Relaxed structures: Fm-3m TiN(100) on P63/mmc InGaO3(11-20)

8 cells of TiN(100) on 1 of InGaO3(11-20), with [011] along [1-100]; the film is strained by +0.5% and −3.9% in the plane and +0.8% along its normal. The learned potential PET-MAD placed the film on the substrate, for up to three pairs of terminations. DFT then relaxed up to 6 Å on each side of the interface, with the rest of the substrate held and the rest of the film rigid, and the same atoms of each slab alone.

The interface (22 Ga, 22 In, 48 N, 66 O and 48 Ti atoms), relaxed in r2SCAN+rVV10:
206
Lattice="5.753 0 0 0 12.0271 0 0 0 43.2" pbc="T T F"
O 3.847 4.84 6.621
O 1.907 10.853 6.624
O 4.141 1.071 6.669
O 0.245 3.335 6.728
O 1.613 7.084 6.669
O 5.511 9.346 6.726
In 0.028 5.654 6.825
In 5.726 11.667 6.825
Ga 4.187 2.96 6.902
Ga 1.568 8.974 6.901
In 2.872 0.064 8.245
In 2.881 6.08 8.243
O 0.965 1.006 8.265
O 4.788 7.021 8.264
O 2.98 2.9 8.37
Ga 1.085 2.981 8.357
O 2.774 8.911 8.37
Ga 4.669 8.995 8.355
O 1.109 4.961 8.53
O 4.646 10.973 8.529
In 5.741 0.053 10.036
O 3.823 1.057 10.04
O 0.05 2.939 9.99
O 3.876 4.973 9.986
In 0.012 6.068 10.036
O 1.93 7.071 10.04
O 5.703 8.95 9.99
O 1.877 10.986 9.986
Ga 3.882 3.018 10.051
Ga 1.872 9.032 10.051
In 2.877 0 11.673
O 0.959 1.052 11.673
Ga 0.959 3.007 11.673
O 2.877 3.007 11.673
O 0.959 4.962 11.673
In 2.877 6.014 11.673
O 4.794 7.065 11.673
O 2.877 9.02 11.673
Ga 4.794 9.02 11.673
O 4.794 10.976 11.673
In 0 0 13.334
O 3.835 1.052 13.334
O 0 3.007 13.334
Ga 3.835 3.007 13.334
O 3.835 4.962 13.334
In 0 6.014 13.334
O 1.918 7.065 13.334
O 0 9.02 13.334
Ga 1.918 9.02 13.334
O 1.918 10.976 13.334
In 2.877 0 14.994
O 0.959 1.052 14.994
Ga 0.959 3.007 14.994
O 2.877 3.007 14.994
O 0.959 4.962 14.994
In 2.877 6.014 14.994
O 4.794 7.065 14.994
O 2.877 9.02 14.994
Ga 4.794 9.02 14.994
O 4.794 10.976 14.994
In 0 0 16.655
O 3.835 1.052 16.655
O 0 3.007 16.655
Ga 3.835 3.007 16.655
O 3.835 4.962 16.655
In 0 6.014 16.655
O 1.918 7.065 16.655
O 0 9.02 16.655
Ga 1.918 9.02 16.655
O 1.918 10.976 16.655
In 2.877 0 18.316
O 0.959 1.052 18.316
Ga 0.959 3.007 18.316
O 2.877 3.007 18.316
O 0.959 4.962 18.316
In 2.877 6.014 18.316
O 4.794 7.065 18.316
O 2.877 9.02 18.316
Ga 4.794 9.02 18.316
O 4.794 10.976 18.316
Ga 3.853 2.995 19.937
O 3.865 4.959 19.925
Ga 1.899 9.008 19.937
O 1.887 10.973 19.926
In 0.021 0.03 19.974
O 3.837 1.038 20.047
O 0.013 2.969 19.98
In 5.731 6.043 19.973
O 1.914 7.052 20.046
O 5.739 8.982 19.98
O 2.841 3.231 21.522
O 2.908 9.243 21.522
O 1.165 1.008 21.602
In 2.818 5.826 21.633
O 4.585 7.021 21.601
In 2.933 11.84 21.634
Ga 0.934 2.997 21.662
O 0.852 5.009 21.687
Ga 4.814 9.01 21.661
O 4.899 11.021 21.686
O 5.491 2.674 23.081
O 0.256 8.684 23.079
Ga 3.767 3.271 23.176
Ga 1.98 9.286 23.175
In 0.134 0.251 23.333
In 5.62 6.268 23.332
O 3.287 5.018 23.645
O 2.45 11.034 23.641
O 2.804 1.928 23.918
O 2.938 7.94 23.919
Ti 2.839 2.088 25.727
Ti 2.903 5.128 25.709
Ti 2.901 8.101 25.728
Ti 2.837 11.142 25.719
N 4.316 3.637 25.883
N 1.433 3.658 25.888
Ti 0.032 5.181 25.942
N 1.423 9.65 25.883
N 4.307 9.671 25.888
Ti 5.707 11.195 25.942
N 1.421 0.637 25.958
N 4.28 0.635 25.955
Ti 5.736 2.177 25.978
N 1.46 6.648 25.955
N 4.318 6.65 25.958
Ti 0.004 8.191 25.978
Ti 1.436 0.633 28.027
Ti 4.284 0.632 28.024
N 2.865 2.146 27.999
N 5.742 2.149 27.978
Ti 1.448 3.66 28.022
Ti 4.295 3.654 28.02
N 2.876 5.148 27.957
N 5.752 5.15 27.991
Ti 1.456 6.645 28.025
Ti 4.303 6.646 28.027
N 2.874 8.159 27.999
N 5.75 8.162 27.978
Ti 1.444 9.667 28.02
Ti 4.292 9.672 28.022
N 2.863 11.161 27.956
N 5.741 11.163 27.991
Ti 2.868 2.147 30.12
Ti 5.745 2.148 30.088
Ti 2.874 5.151 30.105
Ti 5.748 5.156 30.101
Ti 2.871 8.16 30.12
Ti 5.746 8.161 30.088
Ti 2.865 11.165 30.103
Ti 5.744 11.17 30.101
N 1.432 0.644 30.171
N 4.303 0.645 30.171
N 1.435 3.649 30.165
N 4.305 3.649 30.165
N 1.437 6.659 30.171
N 4.307 6.658 30.171
N 1.434 9.663 30.165
N 4.304 9.663 30.165
Ti 1.431 0.644 32.293
Ti 4.308 0.644 32.293
N 2.87 2.146 32.261
N 5.747 2.146 32.261
Ti 1.431 3.651 32.293
Ti 4.308 3.651 32.293
N 2.87 5.153 32.261
N 5.747 5.153 32.261
Ti 1.431 6.658 32.293
Ti 4.308 6.658 32.293
N 2.87 8.16 32.261
N 5.747 8.16 32.261
Ti 1.431 9.665 32.293
Ti 4.308 9.665 32.293
N 2.87 11.167 32.261
N 5.747 11.167 32.261
N 1.431 0.642 34.403
N 4.308 0.642 34.403
Ti 2.868 2.146 34.381
Ti 5.744 2.146 34.381
N 1.431 3.649 34.403
N 4.308 3.649 34.403
Ti 2.868 5.152 34.381
Ti 5.744 5.152 34.381
N 1.431 6.656 34.403
N 4.308 6.656 34.403
Ti 2.868 8.159 34.381
Ti 5.744 8.159 34.381
N 1.431 9.662 34.403
N 4.308 9.662 34.403
Ti 2.868 11.166 34.381
Ti 5.744 11.166 34.381
Ti 1.431 0.641 36.4
Ti 4.308 0.641 36.4
Ti 1.431 3.648 36.4
Ti 4.308 3.648 36.4
Ti 1.431 6.655 36.4
Ti 4.308 6.655 36.4
Ti 1.431 9.662 36.4
Ti 4.308 9.662 36.4
N 2.87 2.147 36.601
N 5.746 2.147 36.601
N 2.87 5.154 36.601
N 5.746 5.154 36.601
N 2.87 8.16 36.601
N 5.746 8.16 36.601
N 2.87 11.167 36.601
N 5.746 11.167 36.601

The strained slab of Fm-3m TiN(100) alone (48 N and 48 Ti atoms), relaxed in r2SCAN+rVV10:
96
Lattice="5.753 0 0 0 12.0271 0 0 0 24" pbc="T T F"
N 1.431 0.667 6.63
N 4.307 0.667 6.63
N 1.431 3.674 6.63
N 4.307 3.674 6.63
N 1.431 6.681 6.63
N 4.307 6.681 6.63
N 1.431 9.687 6.63
N 4.307 9.687 6.63
Ti 2.869 2.171 6.816
Ti 5.745 2.17 6.816
Ti 2.869 5.177 6.816
Ti 5.745 5.177 6.817
Ti 2.869 8.184 6.816
Ti 5.745 8.184 6.817
Ti 2.869 11.191 6.816
Ti 5.745 11.191 6.816
Ti 1.431 0.667 8.842
Ti 4.307 0.667 8.842
N 2.869 2.171 8.799
N 5.745 2.171 8.799
Ti 1.431 3.674 8.842
Ti 4.307 3.674 8.842
N 2.869 5.177 8.799
N 5.745 5.177 8.799
Ti 1.431 6.681 8.842
Ti 4.307 6.681 8.842
N 2.869 8.184 8.799
N 5.745 8.184 8.799
Ti 1.431 9.688 8.842
Ti 4.307 9.688 8.842
N 2.869 11.191 8.799
N 5.745 11.191 8.799
Ti 2.869 2.171 10.896
Ti 5.746 2.17 10.896
Ti 2.869 5.177 10.896
Ti 5.746 5.178 10.896
Ti 2.869 8.184 10.896
Ti 5.746 8.184 10.896
Ti 2.869 11.191 10.896
Ti 5.746 11.191 10.896
N 1.431 0.667 10.966
N 4.307 0.667 10.967
N 1.431 3.674 10.966
N 4.308 3.674 10.966
N 1.431 6.681 10.966
N 4.307 6.681 10.966
N 1.431 9.688 10.966
N 4.308 9.688 10.966
N 2.87 2.17 13.05
N 5.746 2.17 13.05
N 2.87 5.177 13.05
N 5.746 5.177 13.05
N 2.87 8.184 13.05
N 5.746 8.184 13.05
N 2.87 11.191 13.05
N 5.746 11.191 13.05
Ti 1.431 0.668 13.082
Ti 4.307 0.668 13.082
Ti 1.431 3.675 13.082
Ti 4.307 3.675 13.082
Ti 1.431 6.682 13.082
Ti 4.307 6.682 13.082
Ti 1.431 9.689 13.082
Ti 4.307 9.689 13.082
N 1.43 0.666 15.192
N 4.307 0.666 15.192
Ti 2.867 2.169 15.17
Ti 5.743 2.169 15.17
N 1.43 3.673 15.192
N 4.307 3.673 15.192
Ti 2.867 5.176 15.17
Ti 5.743 5.176 15.17
N 1.43 6.68 15.192
N 4.307 6.68 15.192
Ti 2.867 8.183 15.17
Ti 5.743 8.183 15.17
N 1.43 9.686 15.192
N 4.307 9.686 15.192
Ti 2.867 11.19 15.17
Ti 5.743 11.19 15.17
Ti 1.43 0.665 17.189
Ti 4.307 0.665 17.189
Ti 1.43 3.672 17.189
Ti 4.307 3.672 17.189
Ti 1.43 6.679 17.189
Ti 4.307 6.679 17.189
Ti 1.43 9.686 17.189
Ti 4.307 9.686 17.189
N 2.869 2.171 17.39
N 5.746 2.171 17.39
N 2.869 5.177 17.39
N 5.746 5.177 17.39
N 2.869 8.184 17.39
N 5.746 8.184 17.39
N 2.869 11.191 17.39
N 5.746 11.191 17.39
